Relaxed structures from a DFT study of CH3C(CH)(CH3)NH2 adsorbed on Cu(111)

They can include metastable forms and reference structures, such as a clean host or a free molecule. Learned potentials proposed many of the starting structures, and made any amorphous part.

A slab (C4Cu64H9N), relaxed in rev-vdW-DF2 with the first 32 atoms held:
78
Lattice="10.2041 0 0 -5.102 8.837 0 0 0 25" pbc="T T F"
Cu 1.276 0.736 6
Cu 3.826 0.736 6
Cu 6.378 0.736 6
Cu 8.929 0.736 6
Cu 0 2.946 6
Cu 2.551 2.946 6
Cu 5.102 2.946 6
Cu 7.653 2.946 6
Cu -1.276 5.155 6
Cu 1.275 5.155 6
Cu 3.826 5.155 6
Cu 6.378 5.155 6
Cu -2.551 7.364 6
Cu 0 7.364 6
Cu 2.551 7.364 6
Cu 5.102 7.364 6
Cu 0 0 8.083
Cu 2.551 0 8.083
Cu 5.102 0 8.083
Cu 7.653 0 8.083
Cu -1.276 2.209 8.083
Cu 1.275 2.209 8.083
Cu 3.826 2.209 8.083
Cu 6.378 2.209 8.083
Cu -2.551 4.418 8.083
Cu 0 4.418 8.083
Cu 2.551 4.418 8.083
Cu 5.102 4.418 8.083
Cu -3.827 6.628 8.083
Cu -1.276 6.628 8.083
Cu 1.276 6.628 8.083
Cu 3.826 6.628 8.083
Cu -0.025 1.49 10.146
Cu 2.519 1.494 10.138
Cu 5.074 1.496 10.141
Cu 7.63 1.493 10.146
Cu 6.349 3.706 10.143
Cu -2.584 5.912 10.132
Cu 5.073 5.909 10.135
Cu -1.307 8.116 10.139
Cu 1.247 8.118 10.146
Cu 3.799 8.115 10.144
Cu -1.282 3.686 10.161
Cu 1.243 3.71 10.189
Cu 3.78 3.694 10.161
Cu -0.01 5.895 10.173
Cu 2.503 5.896 10.182
Cu -3.857 8.137 10.167
Cu 1.237 0.736 12.229
Cu 3.813 0.748 12.191
Cu 8.868 0.744 12.205
Cu 6.342 0.764 12.218
Cu 2.553 2.946 12.248
Cu 5.077 2.97 12.202
Cu 7.604 2.97 12.212
Cu -1.347 5.181 12.169
Cu 3.823 5.191 12.188
Cu 6.341 5.182 12.218
Cu -2.584 7.384 12.207
Cu -0.045 7.41 12.193
Cu 2.523 7.411 12.201
Cu 5.067 7.385 12.21
Cu -0.08 2.929 12.282
Cu 1.255 5.217 12.331
C 1.254 2.533 13.705
H 1.296 1.52 14.174
N 1.049 4.922 14.383
H 0.071 5.182 14.559
C 1.292 3.517 14.876
H 3.443 3.877 14.857
H 1.624 5.591 14.906
H -0.789 3.186 15.437
C 2.675 3.497 15.55
H 2.951 2.469 15.82
C 0.206 3.157 15.906
H 0.367 2.141 16.294
H 2.672 4.111 16.466
H 0.227 3.858 16.756

A slab (C4Cu64H9N), relaxed in rev-vdW-DF2 with the first 32 atoms held:
78
Lattice="10.2041 0 0 -5.102 8.837 0 0 0 25" pbc="T T F"
Cu 1.276 0.736 6
Cu 3.826 0.736 6
Cu 6.378 0.736 6
Cu 8.929 0.736 6
Cu 0 2.946 6
Cu 2.551 2.946 6
Cu 5.102 2.946 6
Cu 7.653 2.946 6
Cu -1.276 5.155 6
Cu 1.275 5.155 6
Cu 3.826 5.155 6
Cu 6.378 5.155 6
Cu -2.551 7.364 6
Cu 0 7.364 6
Cu 2.551 7.364 6
Cu 5.102 7.364 6
Cu 0 0 8.083
Cu 2.551 0 8.083
Cu 5.102 0 8.083
Cu 7.653 0 8.083
Cu -1.276 2.209 8.083
Cu 1.275 2.209 8.083
Cu 3.826 2.209 8.083
Cu 6.378 2.209 8.083
Cu -2.551 4.418 8.083
Cu 0 4.418 8.083
Cu 2.551 4.418 8.083
Cu 5.102 4.418 8.083
Cu -3.827 6.628 8.083
Cu -1.276 6.628 8.083
Cu 1.276 6.628 8.083
Cu 3.826 6.628 8.083
Cu -0.036 1.486 10.143
Cu 2.521 1.483 10.146
Cu 5.075 1.489 10.144
Cu 7.622 1.489 10.135
Cu 1.241 3.696 10.141
Cu 3.796 3.699 10.146
Cu -0.035 5.908 10.139
Cu 2.521 5.911 10.139
Cu -1.303 8.114 10.145
Cu 3.791 8.119 10.132
Cu -1.31 3.717 10.163
Cu 6.349 3.721 10.182
Cu -2.592 5.906 10.188
Cu 5.093 5.898 10.173
Cu -3.834 8.104 10.16
Cu 1.228 8.109 10.168
Cu 1.228 0.768 12.211
Cu 3.788 0.785 12.204
Cu 6.34 0.756 12.21
Cu 8.886 0.754 12.218
Cu 5.046 2.946 12.2
Cu 7.619 2.93 12.189
Cu -0.035 2.956 12.204
Cu 2.508 2.963 12.219
Cu 1.257 5.16 12.192
Cu 3.763 5.17 12.192
Cu -0.022 7.398 12.23
Cu 2.516 7.383 12.207
Cu 5.042 7.412 12.17
Cu 6.313 5.142 12.328
Cu -1.277 5.152 12.253
Cu -2.58 7.442 12.277
C -1.573 6.488 13.705
H -0.678 6.961 14.175
N 6.466 5.447 14.381
H 5.725 6.13 14.577
H -1.603 3.954 14.917
H 6.21 4.592 14.886
C -2.415 5.977 14.876
H -3.226 7.938 15.375
C -1.69 4.822 15.589
H -0.673 5.128 15.871
C -2.684 7.12 15.873
H -1.736 7.527 16.255
H -2.232 4.525 16.503
H -3.276 6.759 16.729

A slab (C4Cu64H9N), relaxed in rev-vdW-DF2 with the first 32 atoms held:
78
Lattice="10.2041 0 0 -5.102 8.837 0 0 0 25" pbc="T T F"
Cu 1.276 0.736 6
Cu 3.826 0.736 6
Cu 6.378 0.736 6
Cu 8.929 0.736 6
Cu 0 2.946 6
Cu 2.551 2.946 6
Cu 5.102 2.946 6
Cu 7.653 2.946 6
Cu -1.276 5.155 6
Cu 1.275 5.155 6
Cu 3.826 5.155 6
Cu 6.378 5.155 6
Cu -2.551 7.364 6
Cu 0 7.364 6
Cu 2.551 7.364 6
Cu 5.102 7.364 6
Cu 0 0 8.083
Cu 2.551 0 8.083
Cu 5.102 0 8.083
Cu 7.653 0 8.083
Cu -1.276 2.209 8.083
Cu 1.275 2.209 8.083
Cu 3.826 2.209 8.083
Cu 6.378 2.209 8.083
Cu -2.551 4.418 8.083
Cu 0 4.418 8.083
Cu 2.551 4.418 8.083
Cu 5.102 4.418 8.083
Cu -3.827 6.628 8.083
Cu -1.276 6.628 8.083
Cu 1.276 6.628 8.083
Cu 3.826 6.628 8.083
Cu -0.035 1.488 10.147
Cu 2.521 1.484 10.145
Cu 7.625 1.487 10.139
Cu 1.239 3.695 10.143
Cu 2.518 5.908 10.148
Cu 5.076 5.909 10.148
Cu -1.304 8.113 10.15
Cu 3.795 8.121 10.139
Cu 5.073 1.491 10.151
Cu -1.313 3.718 10.171
Cu 3.794 3.698 10.151
Cu 6.351 3.702 10.153
Cu -2.577 5.91 10.16
Cu -0.036 5.909 10.15
Cu -3.836 8.102 10.167
Cu 1.229 8.111 10.171
Cu 1.229 0.761 12.211
Cu 3.784 0.785 12.204
Cu 6.346 0.767 12.209
Cu 8.889 0.755 12.216
Cu 7.606 2.95 12.202
Cu -0.041 2.959 12.211
Cu 2.509 2.963 12.216
Cu 5.058 2.964 12.217
Cu 1.255 5.156 12.192
Cu 3.783 5.176 12.215
Cu 6.311 5.158 12.196
Cu -0.019 7.411 12.231
Cu 2.525 7.386 12.204
Cu 5.056 7.389 12.196
Cu -1.311 5.148 12.289
Cu -2.585 7.41 12.292
C -1.42 6.565 13.688
H -0.439 7.043 14.006
H 6.876 4.644 14.602
H 6.096 6.131 14.566
N 6.833 5.58 15.021
C -2.079 6.257 15.055
H -0.994 4.383 15.338
H -3.009 8.22 15.272
C -1.116 5.35 15.85
C -2.283 7.588 15.807
H -0.124 5.813 15.943
H -1.339 8.147 15.884
H -2.665 7.385 16.817
H -1.526 5.172 16.854
